Relaxed structures: Fm-3m RbCl(100) on I4/mmm Na4OI2(001)

5 cells of RbCl(100) on 5 of Na4OI2(001), with [03-1] along [2-10]; the film is strained by −0.7% and −0.7% in the plane and +0.4% along its normal. The learned potential PET-MAD placed the film on the substrate, for up to three pairs of terminations. DFT then relaxed up to 6 Å on each side of the interface, with the rest of the substrate held and the rest of the film rigid, and the same atoms of each slab alone.

The interface (30 Cl, 30 I, 60 Na, 15 O and 30 Rb atoms), relaxed in r2SCAN+rVV10:
165
Lattice="4.6013 9.2026 0 -9.2026 4.6013 0 0 0 53.76" pbc="T T F"
I -2.303 2.3 6.609
I -6.904 6.901 6.609
I -2.303 6.901 6.609
I 2.298 6.901 6.609
I -2.303 11.502 6.609
Na -9.201 4.6 6.806
Na -4.6 4.6 6.806
Na 0.001 4.6 6.806
Na -4.6 9.201 6.806
Na 0.001 9.201 6.806
Na -0.006 2.302 9.036
O -9.199 4.604 9.04
Na -6.895 4.606 9.032
O -4.597 4.604 9.04
Na -2.294 4.606 9.032
O 0.004 4.604 9.04
Na -4.607 6.904 9.036
Na -0.006 6.904 9.036
Na -6.895 9.208 9.032
O -4.597 9.205 9.04
Na -2.294 9.208 9.032
O 0.004 9.205 9.04
Na 2.307 9.208 9.032
Na -4.607 11.505 9.036
Na -0.006 11.505 9.036
Na 0 0 11.286
Na -4.601 4.601 11.286
Na 0 4.601 11.286
Na -4.601 9.203 11.286
Na 0 9.203 11.286
I -2.301 2.301 11.433
I -6.902 6.902 11.433
I -2.301 6.902 11.433
I 2.301 6.902 11.433
I -2.301 11.503 11.433
I 0 0 14.503
I -4.601 4.601 14.503
I 0 4.601 14.503
I -4.601 9.203 14.503
I 0 9.203 14.503
Na -2.301 2.301 14.65
Na -6.902 6.902 14.65
Na -2.301 6.902 14.65
Na 2.301 6.902 14.65
Na -2.301 11.503 14.65
Na -4.601 2.301 16.906
O -2.301 2.301 16.906
Na 0 2.301 16.906
Na -6.902 4.601 16.906
Na -2.301 4.601 16.906
Na 2.301 4.601 16.906
O -6.902 6.902 16.906
Na -4.601 6.902 16.906
O -2.301 6.902 16.906
Na 0 6.902 16.906
O 2.301 6.902 16.906
Na -2.301 9.203 16.906
Na 2.301 9.203 16.906
Na -4.601 11.503 16.906
O -2.301 11.503 16.906
Na -2.301 2.301 19.162
Na -6.902 6.902 19.162
Na -2.301 6.902 19.162
Na 2.301 6.902 19.162
Na -2.301 11.503 19.162
I 0 0 19.31
I -4.601 4.601 19.31
I 0 4.601 19.31
I -4.601 9.203 19.31
I 0 9.203 19.31
I -2.301 2.301 22.379
I -6.902 6.902 22.379
I -2.301 6.902 22.379
I 2.301 6.902 22.379
I -2.301 11.503 22.379
Na 0 0 22.527
Na -4.601 4.601 22.527
Na 0 4.601 22.527
Na -4.601 9.203 22.527
Na 0 9.203 22.527
Na -4.59 2.305 24.749
Na -2.297 9.192 24.748
Na -0.002 2.312 24.814
Na -6.906 4.614 24.752
O -4.605 4.599 24.772
Na -2.289 4.604 24.81
O 0 4.603 24.82
Na 2.29 4.599 24.813
Na -4.603 6.903 24.766
Na 0.003 6.891 24.809
O -4.596 9.206 24.772
O -0.003 9.208 24.77
Na 2.302 9.203 24.766
Na -4.613 11.5 24.752
O -4.598 13.8 24.773
Na -4.646 4.603 26.988
Na -4.549 9.199 26.989
Na 0.001 9.251 26.985
Na -4.605 13.754 26.993
I -2.283 2.285 27.215
Na -0.002 4.609 27.165
I -6.891 6.922 27.217
I -2.315 6.889 27.216
I 2.285 6.914 27.22
I -2.298 11.505 27.209
Cl -0.01 4.672 30.223
Rb -0.476 1.487 30.698
Rb -3.201 5.152 30.704
Rb 0.462 7.869 30.701
Rb -6.021 8.815 30.69
Cl -3.724 1.885 30.834
Cl -6.413 5.567 30.843
Cl 3.709 7.482 30.826
Cl -2.807 8.398 30.815
Rb -2.308 11.583 30.868
Cl -0.46 1.494 33.994
Rb -3.696 1.902 34.031
Rb -0.01 4.681 33.961
Cl -3.197 5.133 33.995
Rb -6.431 5.599 34.034
Rb 3.675 7.465 34.028
Cl 0.437 7.871 33.992
Rb -2.794 8.37 34.023
Cl -6.024 8.837 33.987
Cl -2.312 11.584 34.098
Rb -0.472 1.463 37.296
Cl -3.694 1.923 37.296
Cl -0.012 4.684 37.296
Rb -3.233 5.144 37.296
Cl -6.454 5.604 37.296
Cl 3.669 7.444 37.296
Rb 0.448 7.905 37.296
Cl -2.773 8.365 37.296
Rb -5.994 8.825 37.296
Rb -2.313 11.586 37.296
Cl -0.472 1.463 40.586
Rb -3.694 1.923 40.586
Rb -0.012 4.684 40.586
Cl -3.233 5.144 40.586
Rb -6.454 5.604 40.586
Rb 3.669 7.444 40.586
Cl 0.448 7.905 40.586
Rb -2.773 8.365 40.586
Cl -5.994 8.825 40.586
Cl -2.313 11.586 40.586
Rb -0.462 1.469 43.875
Cl -3.687 1.929 43.887
Cl -0.005 4.69 43.887
Rb -3.223 5.15 43.875
Cl -6.447 5.61 43.887
Cl 3.676 7.45 43.887
Rb 0.458 7.911 43.875
Cl -2.766 8.371 43.887
Rb -5.984 8.831 43.875
Rb -2.303 11.592 43.875
Cl -0.471 1.466 47.142
Rb -3.691 1.925 47.139
Rb -0.01 4.686 47.139
Cl -3.232 5.147 47.142
Rb -6.452 5.606 47.139
Rb 3.671 7.447 47.139
Cl 0.45 7.908 47.142
Rb -2.771 8.367 47.139
Cl -5.992 8.828 47.142
Cl -2.311 11.589 47.142

The strained slab of Fm-3m RbCl(100) alone (30 Cl and 30 Rb atoms), relaxed in r2SCAN+rVV10:
60
Lattice="4.6013 9.2026 0 -9.2026 4.6013 0 0 0 30.24" pbc="T T F"
Rb -0.476 1.49 6.928
Cl -3.696 1.95 6.918
Cl -0.012 4.712 6.924
Rb -3.231 5.167 6.932
Cl -6.454 5.634 6.925
Cl 3.66 7.47 6.918
Rb 0.445 7.927 6.93
Cl -2.776 8.392 6.916
Rb -5.995 8.851 6.93
Rb -2.312 11.611 6.925
Cl -0.466 1.479 10.18
Rb -3.685 1.938 10.183
Rb 0.008 4.697 10.189
Cl -3.22 5.158 10.184
Rb -6.439 5.616 10.187
Rb 3.68 7.46 10.186
Cl 0.458 7.921 10.181
Rb -2.756 8.379 10.183
Cl -5.977 8.838 10.187
Cl -2.307 11.603 10.172
Rb -0.474 1.463 13.478
Cl -3.695 1.923 13.478
Cl -0.014 4.684 13.478
Rb -3.235 5.144 13.478
Cl -6.456 5.604 13.478
Cl 3.667 7.445 13.478
Rb 0.446 7.905 13.478
Cl -2.775 8.365 13.478
Rb -5.996 8.825 13.478
Rb -2.315 11.586 13.478
Cl -0.474 1.463 16.768
Rb -3.695 1.923 16.768
Rb -0.014 4.684 16.768
Cl -3.235 5.144 16.768
Rb -6.456 5.604 16.768
Rb 3.667 7.445 16.768
Cl 0.446 7.905 16.768
Rb -2.775 8.365 16.768
Cl -5.996 8.825 16.768
Cl -2.315 11.586 16.768
Rb -0.464 1.469 20.057
Cl -3.688 1.929 20.069
Cl -0.007 4.69 20.069
Rb -3.225 5.15 20.057
Cl -6.449 5.61 20.069
Cl 3.674 7.451 20.069
Rb 0.456 7.911 20.057
Cl -2.768 8.371 20.069
Rb -5.986 8.831 20.057
Rb -2.305 11.592 20.057
Cl -0.472 1.466 23.324
Rb -3.693 1.926 23.321
Rb -0.012 4.686 23.321
Cl -3.233 5.147 23.324
Rb -6.454 5.607 23.321
Rb 3.669 7.447 23.321
Cl 0.448 7.908 23.324
Rb -2.772 8.367 23.321
Cl -5.994 8.829 23.324
Cl -2.313 11.589 23.324
